Relaxed structures from a DFT study of the aqueous cleavage of the Si-N bond of Si(CH3)(NH2)2-NHSiH3 (a cluster model of SiCN) by water; 3 further explicit waters

They can include metastable forms and fragments. Learned potentials proposed many of the starting structures.

The reactants' complex (1 C, 19 H, 3 N, 4 O and 2 Si atoms, singlet), relaxed in B3LYP-D4 in a continuum of water:
29
pbc="F F F"
C 0.276 -2.71 1.17
Si -0.407 -1.269 0.218
N -2.109 -1.326 -0.161
N 0.448 -1.216 -1.305
N -0.188 0.17 1.138
Si 0.899 0.494 2.437
O 2.704 0.393 -1.051
O -1.163 2.756 -0.278
O -2.595 0.901 -1.802
O 1.508 2.858 -1.065
H 1.355 -2.589 1.363
H -0.235 -2.819 2.14
H 0.139 -3.646 0.605
H -2.749 -1.259 0.633
H -2.409 -2.105 -0.75
H -0.003 -0.696 -2.061
H 0.744 -2.119 -1.678
H -0.605 1.019 0.737
H 0.658 -0.412 3.59
H 0.694 1.898 2.871
H 2.332 0.328 2.062
H 1.924 -0.232 -1.109
H 3.078 0.246 -0.168
H -1.661 2.151 -0.873
H -0.244 2.78 -0.629
H -3.545 1.09 -1.81
H -2.491 0.099 -1.215
H 1.957 1.974 -1.074
H 1.692 3.243 -1.934

The products' complex (1 C, 19 H, 3 N, 4 O and 2 Si atoms, singlet), relaxed in B3LYP-D4 in a continuum of water:
29
pbc="F F F"
C 0.619 0.554 -2.886
Si 0.307 -0.105 -1.156
N -0.573 -1.769 -1.863
N 1.406 1.472 -0.384
N -0.246 0.249 2.569
Si 0.707 -1.1 3.041
O -0.985 0.326 -0.309
O -1.643 2.793 0.233
O -2.789 -1.33 0.602
O 1.449 -1.171 -0.519
H 1.652 0.322 -3.198
H 0.505 1.65 -2.921
H -0.06 0.123 -3.638
H -1.437 -1.546 -2.365
H -0.832 -2.403 -1.102
H 2.352 1.569 -0.766
H 0.918 2.352 -0.576
H -0.045 1.163 2.972
H 0.091 -2.328 2.48
H 0.722 -1.183 4.526
H 2.135 -1.084 2.603
H 0.019 -2.302 -2.506
H -2.085 -0.696 0.248
H 1.497 1.417 0.635
H -1.31 2.959 1.127
H -2.674 -1.307 1.563
H -0.513 0.335 1.578
H 2.187 -0.799 -0.019
H -1.373 1.839 0.03

An intermediate (1 C, 19 H, 3 N, 4 O and 2 Si atoms, singlet), relaxed in B3LYP-D4 in a continuum of water:
29
pbc="F F F"
C -0.661 -2.041 0.905
Si -0.372 -0.398 0.035
N -1.851 0.507 1.117
N 1.106 -1.337 -1.081
N -1.276 -0.065 -1.424
Si -1.07 -0.462 -3.089
O 0.926 0.824 3.232
O 0.717 0.648 0.611
O 3.232 0.896 -0.065
O 0.144 3.217 0.403
H 0.271 -2.384 1.386
H -0.952 -2.813 0.173
H -1.441 -2.003 1.679
H -1.599 0.489 2.109
H -2.774 0.07 1.037
H 1.588 -0.717 -1.738
H 1.824 -1.638 -0.416
H -2.126 0.478 -1.278
H 0.168 0.122 -3.676
H -2.239 0.065 -3.834
H -0.979 -1.931 -3.316
H 1.448 0.06 3.515
H 0.833 -2.179 -1.597
H -1.959 1.496 0.87
H 2.26 0.799 0.19
H 0.357 2.237 0.488
H 3.475 1.789 0.218
H 0.856 0.732 2.232
H 0.092 3.538 1.314

An intermediate (1 C, 19 H, 3 N, 4 O and 2 Si atoms, singlet), relaxed in B3LYP-D4 in a continuum of water:
29
pbc="F F F"
C 1.598 1.548 1.925
Si 0.454 0.741 0.668
N -0.413 2.693 0.413
N -1.185 0.266 1.102
N 0.862 0.838 -1.026
Si 1.515 -0.45 -1.967
O 1.025 -0.925 0.806
O -2.323 -2.953 -1.248
O -2.528 -0.16 -1.295
O -0.242 -3.275 0.6
H 2.08 2.447 1.507
H 1.027 1.866 2.813
H 2.393 0.866 2.267
H -0.767 3.075 1.295
H 0.272 3.369 0.064
H -1.259 -0.612 1.613
H 0.412 -3.903 0.258
H 1.95 -1.024 1.066
H 0.632 -1.639 -2.084
H 1.707 0.086 -3.345
H 2.842 -0.931 -1.498
H -1.196 2.699 -0.246
H -2.031 0.004 -0.438
H -1.796 0.952 1.542
H -2.416 -1.976 -1.314
H -1.946 0.196 -1.983
H -1.583 -3.08 -0.612
H 0.244 -2.408 0.663
H 0.671 1.691 -1.546

An intermediate (1 C, 19 H, 3 N, 4 O and 2 Si atoms, singlet), relaxed in B3LYP-D4 in a continuum of water:
29
pbc="F F F"
C -0.592 2.395 1.124
Si -0.489 0.641 0.479
N -2.399 0.659 -0.102
N -0.845 -0.709 1.482
N 1.494 0.412 1.017
Si 2.635 1.336 -0.002
O -0.007 0.526 -1.105
O 0.17 -1.921 -1.841
O -2.444 -1.859 -1.675
O 1.887 -2.351 0.081
H -1.496 2.509 1.744
H -0.68 3.104 0.284
H 0.272 2.699 1.732
H -2.583 1.444 -0.733
H -3.083 0.723 0.658
H -1.767 -1.129 1.553
H -0.151 -1.239 1.998
H 1.628 0.599 2.016
H 2.041 2.633 -0.382
H 3.864 1.584 0.792
H 2.971 0.522 -1.185
H -2.594 -0.207 -0.637
H 0.103 -0.432 -1.462
H 0.502 -2.08 -2.736
H 2.766 -2.447 -0.311
H -1.435 -1.943 -1.761
H -2.723 -2.65 -1.19
H 1.256 -2.224 -0.708
H 1.699 -0.597 0.872

An intermediate (1 C, 19 H, 3 N, 4 O and 2 Si atoms, singlet), relaxed in B3LYP-D4 in a continuum of water:
29
pbc="F F F"
C -1.31 1.995 -0.064
Si -0.581 0.317 0.365
N -2.394 -0.556 0.124
N -0.589 -0.205 2.041
N 1.324 1.143 0.746
Si 2.231 1.337 -0.784
O 0.073 -0.582 -0.798
O 1.573 -2.653 -0.523
O -0.683 -0.242 -3.269
O 0.966 -2.608 2.207
H -0.583 2.82 -0.061
H -2.107 2.251 0.654
H -1.771 1.96 -1.066
H -2.693 -0.464 -0.851
H -3.148 -0.173 0.703
H -1.486 -0.444 2.462
H 0.406 -1.791 2.174
H 1.26 2.021 1.273
H 3.285 2.358 -0.545
H 2.881 0.063 -1.139
H 1.333 1.842 -1.839
H -2.35 -1.561 0.316
H -0.392 -0.354 -2.305
H -0.062 0.351 2.713
H 0.974 -1.834 -0.645
H -0.335 0.622 -3.53
H 1.122 -3.371 -0.989
H 1.234 -2.731 1.268
H 1.824 0.491 1.361

A reactant or product on its own (1 C, 8 H, 2 N, 1 O and 1 Si atoms, singlet), relaxed in B3LYP-D4 in a continuum of water:
13
pbc="F F F"
C -0.97 -0.418 -1.312
Si 0.01 0.175 0.151
N -0.059 -1.029 1.368
N 1.682 0.512 -0.063
O -0.698 1.648 0.518
H -2.012 -0.639 -1.029
H -0.529 -1.336 -1.731
H -0.989 0.347 -2.106
H 0.476 -0.933 2.229
H -0.92 -1.547 1.534
H 1.968 1.322 -0.609
H 2.34 -0.255 -0.193
H -0.299 2.154 1.242
